Relaxed structures: Fm-3m KBr(100) on C2/c Y2SiO5(10-1)

4 cells of KBr(100) on 1 of Y2SiO5(10-1), with [001] along [010]; the film is strained by +2.4% and −4.6% in the plane and +0.5% along its normal. The learned potential PET-MAD placed the film on the substrate, for up to three pairs of terminations. DFT then relaxed up to 6 Å on each side of the interface, with the rest of the substrate held and the rest of the film rigid, and the same atoms of each slab alone.

The interface (24 Br, 24 K, 80 O, 16 Si and 32 Y atoms), relaxed in r2SCAN+rVV10:
176
Lattice="6.704 0 0 0 12.4875 0 0 0 51.2" pbc="T T F"
O 2.984 3.178 6.54
O 0.395 9.418 6.515
O 1.784 0.654 6.677
O 1.585 6.897 6.68
Y 1.71 4.808 7.24
Y 1.655 11.051 7.234
Si 2.59 1.858 7.39
Si 0.768 8.102 7.378
O 6.327 4.35 7.47
O 3.739 10.589 7.471
O 3.911 1.316 8.227
Y 5.967 2.315 8.184
O 6.143 7.563 8.205
Y 4.083 8.552 8.186
O 1.522 2.506 8.504
O 1.824 8.751 8.505
O 6.327 0.091 8.872
O 3.731 6.327 8.872
Y 5.83 5.545 9.275
Y 4.233 11.784 9.28
O 1.971 11.54 9.448
O 1.383 5.298 9.452
O 5.968 3.351 10.066
Si 2.751 5.924 10.112
O 4.085 9.591 10.068
Si 0.605 12.168 10.108
Y 1.646 3.095 10.642
Y 1.706 9.342 10.642
O 3.372 4.613 10.847
O 6.68 10.858 10.839
O 0.918 0.916 11.079
O 2.44 7.162 11.078
O 5.743 5.852 11.596
O 4.314 12.095 11.598
O 3.344 2.121 11.883
O 0.009 8.365 11.883
Y 5.062 3.652 12.074
Y 4.994 9.896 12.074
Si 3.963 0.807 12.626
O 0.649 3.321 12.555
Si 6.093 7.051 12.626
O 2.703 9.565 12.555
Y 0.849 1.166 13.297
Y 2.503 7.409 13.297
O 5.29 1.431 13.37
O 4.766 7.675 13.37
O 2.914 0.32 13.772
O 0.438 6.564 13.772
O 2.914 5.276 13.972
O 0.438 11.52 13.972
O 5.29 4.165 14.375
Y 0.849 4.43 14.447
O 4.766 10.408 14.375
Y 2.503 10.674 14.447
Si 3.963 4.789 15.119
Si 6.093 11.032 15.119
O 0.649 2.274 15.19
O 2.703 8.518 15.19
Y 5.062 1.943 15.67
Y 4.994 8.187 15.67
O 3.344 3.474 15.861
O 0.009 9.718 15.861
O 4.334 6.005 16.112
O 5.722 12.249 16.112
O 0.982 4.715 16.699
O 2.37 10.959 16.699
O 3.361 1.002 16.95
O 6.695 7.246 16.95
Y 1.642 2.533 17.141
Y 1.71 8.777 17.141
O 6.055 2.202 17.621
O 4.001 8.446 17.621
Si 0.611 5.932 17.692
Si 2.741 12.175 17.692
Y 5.855 0.046 18.364
O 1.414 0.312 18.436
Y 4.201 6.29 18.364
O 1.938 6.556 18.436
O 6.266 5.444 18.838
O 3.79 11.688 18.838
O 3.79 4.157 19.038
O 6.266 10.4 19.038
O 1.414 3.046 19.441
O 1.938 9.289 19.441
Y 5.855 3.311 19.513
Y 4.201 9.555 19.513
Si 2.741 3.669 20.185
Si 0.611 9.913 20.185
O 6.055 1.155 20.256
O 4.001 7.399 20.256
Y 1.642 0.824 20.736
Y 1.71 7.068 20.736
O 3.372 2.349 20.91
O 6.684 8.592 20.909
O 2.384 4.879 21.193
O 0.968 11.123 21.193
O 5.776 3.575 21.758
O 4.28 9.819 21.758
O 0.049 6.108 22.044
O 3.303 12.352 22.044
Y 5.07 1.391 22.179
Y 4.986 7.635 22.179
O 0.709 1.116 22.723
O 2.642 7.36 22.722
Si 6.09 4.797 22.754
Si 3.965 11.04 22.754
O 4.72 5.443 23.39
O 5.336 11.687 23.39
Y 2.439 5.199 23.464
Y 0.913 11.443 23.464
O 0.369 4.355 23.985
O 2.982 10.598 23.985
O 2.872 3.058 24.149
O 0.479 9.301 24.147
O 5.296 1.915 24.374
O 4.758 8.159 24.374
Y 0.853 2.156 24.646
Y 2.497 8.399 24.645
Si 4.039 2.594 25.199
Si 6.016 8.838 25.198
O 0.507 0.092 25.35
O 2.845 6.335 25.349
Y 4.945 5.958 25.621
Y 5.111 12.202 25.622
O 4.595 3.851 26.027
O 5.462 10.095 26.027
O 3.505 1.312 26.055
O 6.552 7.555 26.052
Br 1.007 3.089 27.643
Br 2.345 9.333 27.642
K 1.533 6.234 27.734
K 1.817 12.477 27.735
K 4.43 2.913 28.4
K 5.621 9.157 28.4
Br 4.776 6.092 28.539
Br 5.279 12.336 28.54
K 1.475 3.069 31.409
Br 1.597 6.195 31.402
K 1.871 9.312 31.408
Br 1.75 12.438 31.404
Br 4.859 3.037 31.605
K 4.964 6.16 31.641
Br 5.191 9.28 31.605
K 5.088 12.404 31.641
Br 1.668 3.054 34.812
K 5.02 3.054 34.812
K 1.668 6.175 34.812
Br 5.02 6.175 34.812
Br 1.668 9.297 34.812
K 5.02 9.297 34.812
K 1.668 12.419 34.812
Br 5.02 12.419 34.812
K 1.668 3.054 38.101
Br 5.02 3.054 38.101
Br 1.668 6.175 38.101
K 5.02 6.175 38.101
K 1.668 9.297 38.101
Br 5.02 9.297 38.101
Br 1.668 12.419 38.101
K 5.02 12.419 38.101
Br 1.663 3.054 41.386
K 5.033 3.061 41.394
K 1.681 6.183 41.394
Br 5.014 6.176 41.386
Br 1.663 9.298 41.386
K 5.033 9.305 41.394
K 1.681 12.427 41.394
Br 5.014 12.42 41.386
K 1.671 3.053 44.662
Br 5.022 3.052 44.678
Br 1.67 6.174 44.678
K 5.023 6.175 44.662
K 1.671 9.297 44.662
Br 5.022 9.296 44.678
Br 1.67 12.418 44.678
K 5.023 12.419 44.662

The strained slab of Fm-3m KBr(100) alone (24 Br and 24 K atoms), relaxed in r2SCAN+rVV10:
48
Lattice="6.704 0 0 0 12.4875 0 0 0 30.24" pbc="T T F"
Br 1.666 3.046 6.894
K 5.018 3.049 6.919
K 1.649 6.168 6.937
Br 5.012 6.168 6.911
Br 1.659 9.289 6.898
K 5.003 9.292 6.937
K 1.664 12.413 6.945
Br 5.016 12.416 6.916
K 1.668 3.049 10.184
Br 5.017 3.051 10.197
Br 1.655 6.172 10.205
K 5.004 6.171 10.202
K 1.673 9.293 10.183
Br 5.017 9.295 10.203
Br 1.661 12.416 10.211
K 5.019 12.418 10.204
Br 1.664 3.049 13.48
K 5.016 3.049 13.48
K 1.664 6.17 13.48
Br 5.016 6.17 13.48
Br 1.664 9.292 13.48
K 5.016 9.292 13.48
K 1.664 12.414 13.48
Br 5.016 12.414 13.48
K 1.664 3.049 16.769
Br 5.016 3.049 16.769
Br 1.664 6.17 16.769
K 5.016 6.17 16.769
K 1.664 9.292 16.769
Br 5.016 9.292 16.769
Br 1.664 12.414 16.769
K 5.016 12.414 16.769
Br 1.658 3.049 20.054
K 5.029 3.056 20.062
K 1.677 6.178 20.062
Br 5.01 6.171 20.054
Br 1.658 9.293 20.054
K 5.029 9.3 20.062
K 1.677 12.421 20.062
Br 5.01 12.415 20.054
K 1.666 3.048 23.33
Br 5.017 3.047 23.346
Br 1.665 6.169 23.346
K 5.018 6.17 23.33
K 1.666 9.292 23.33
Br 5.017 9.291 23.346
Br 1.665 12.413 23.346
K 5.018 12.414 23.33

The interface (24 Br, 24 K, 80 O, 16 Si and 32 Y atoms), relaxed in r2SCAN+rVV10:
176
Lattice="6.704 0 0 0 12.4875 0 0 0 51.84" pbc="T T F"
O 3.948 6.205 6.708
O 6.107 12.444 6.71
O 1.373 5.324 7.146
O 1.976 11.562 7.144
Y 5.903 5.537 7.294
Y 4.15 11.778 7.29
Si 2.784 5.902 7.775
Si 0.568 12.144 7.777
O 6 3.556 7.9
O 4.055 9.799 7.901
Y 1.461 3.179 8.408
Y 1.892 9.421 8.408
O 0.897 0.965 8.715
O 3.217 4.616 8.716
O 2.464 7.208 8.718
O 0.14 10.86 8.723
O 5.678 5.846 9.433
O 4.377 12.091 9.429
O 3.307 2.072 9.549
O 0.044 8.314 9.55
Y 4.96 3.655 9.828
Y 5.098 9.901 9.828
O 0.611 3.321 10.338
O 2.741 9.565 10.339
Si 3.933 0.823 10.38
Si 6.122 7.066 10.384
Y 0.798 1.146 11.005
Y 2.554 7.391 11.007
O 5.234 1.468 11.14
O 4.821 7.712 11.142
O 2.868 0.327 11.499
O 0.482 6.572 11.505
O 2.921 5.271 11.741
O 0.429 11.515 11.741
O 5.29 4.165 12.144
O 4.766 10.408 12.144
Y 0.849 4.43 12.216
Y 2.503 10.674 12.216
Si 3.963 4.789 12.888
Si 6.093 11.032 12.888
O 0.649 2.274 12.959
O 2.703 8.518 12.959
Y 5.062 1.943 13.439
Y 4.994 8.187 13.439
O 3.344 3.474 13.63
O 0.009 9.718 13.63
O 4.334 6.005 13.881
O 5.722 12.249 13.881
O 0.982 4.715 14.468
O 2.37 10.959 14.468
O 3.361 1.002 14.719
O 6.695 7.246 14.719
Y 1.642 2.533 14.91
Y 1.71 8.777 14.91
O 6.055 2.202 15.39
O 4.001 8.446 15.39
Si 0.611 5.932 15.461
Si 2.741 12.175 15.461
Y 5.855 0.046 16.133
Y 4.201 6.29 16.133
O 1.414 0.312 16.205
O 1.938 6.556 16.205
O 6.266 5.444 16.608
O 3.79 11.688 16.608
O 3.79 4.157 16.808
O 6.266 10.4 16.808
O 1.414 3.046 17.21
O 1.938 9.289 17.21
Y 5.855 3.311 17.282
Y 4.201 9.555 17.282
O 6.055 1.155 18.025
Si 2.741 3.669 17.954
O 4.001 7.399 18.025
Si 0.611 9.913 17.954
Y 1.642 0.824 18.505
Y 1.71 7.068 18.505
O 3.361 2.355 18.697
O 6.695 8.599 18.697
O 2.37 4.886 18.947
O 0.982 11.13 18.947
O 5.722 3.596 19.534
O 4.334 9.84 19.534
O 0.009 6.127 19.785
O 3.344 12.37 19.785
Y 5.062 1.414 19.976
Y 4.994 7.658 19.976
O 0.649 1.083 20.456
Si 6.093 4.812 20.527
O 2.703 7.327 20.456
Si 3.963 11.056 20.527
Y 2.522 5.159 21.197
Y 0.83 11.403 21.197
O 4.783 5.431 21.299
O 5.273 11.674 21.299
O 0.471 4.305 21.626
O 2.881 10.549 21.626
O 2.9 2.995 21.894
O 0.452 9.239 21.893
O 5.265 1.914 22.296
O 4.791 8.158 22.296
Y 0.824 2.206 22.355
Y 2.529 8.449 22.355
Si 3.958 2.562 23.047
Si 6.099 8.805 23.046
O 0.662 0.041 23.081
O 2.691 6.285 23.081
Y 4.973 6 23.636
Y 5.085 12.244 23.637
O 6.661 7.574 23.949
O 3.398 1.33 23.951
O 4.306 3.821 23.988
O 5.752 10.064 23.988
O 0.867 2.408 24.612
O 0.047 4.994 24.577
O 2.485 8.652 24.612
O 3.306 11.237 24.576
Y 1.601 0.225 25.023
Y 1.754 6.469 25.023
Si 0.469 3.711 25.494
Si 2.885 9.955 25.493
O 3.95 6.046 25.621
O 6.108 12.289 25.621
Y 3.96 4.012 26.164
O 1.796 4.353 26.23
Y 6.099 10.255 26.163
O 1.559 10.597 26.231
O 6.037 3.363 26.595
O 4.022 9.607 26.594
Br 2.433 1.315 27.732
Br 0.921 7.559 27.732
K 5.701 1.169 27.924
K 4.358 7.414 27.924
K 0.811 4.393 28.691
K 2.544 10.637 28.691
Br 4.132 4.479 29.058
Br 5.926 10.721 29.058
K 1.816 1.355 31.892
Br 5.162 1.365 31.854
K 1.536 7.599 31.892
Br 4.894 7.609 31.854
Br 1.41 4.47 31.989
Br 1.942 10.713 31.99
K 4.806 4.482 32.095
K 5.251 10.726 32.095
Br 1.676 1.356 35.245
K 5.028 1.356 35.245
K 1.676 4.478 35.245
Br 5.028 4.478 35.245
Br 1.676 7.6 35.245
K 5.028 7.6 35.245
K 1.676 10.722 35.245
Br 5.028 10.722 35.245
K 1.676 1.356 38.534
Br 5.028 1.356 38.534
Br 1.676 4.478 38.534
K 5.028 4.478 38.534
K 1.676 7.6 38.534
Br 5.028 7.6 38.534
Br 1.676 10.722 38.534
K 5.028 10.722 38.534
Br 1.67 1.357 41.818
K 5.041 1.363 41.827
K 1.688 4.485 41.827
Br 5.022 4.479 41.818
Br 1.67 7.601 41.818
K 5.041 7.607 41.827
K 1.688 10.729 41.827
Br 5.022 10.722 41.818
K 1.678 1.356 45.095
Br 5.029 1.355 45.11
Br 1.677 4.477 45.11
K 5.03 4.477 45.095
K 1.678 7.599 45.095
Br 5.029 7.598 45.11
Br 1.677 10.72 45.11
K 5.03 10.721 45.095
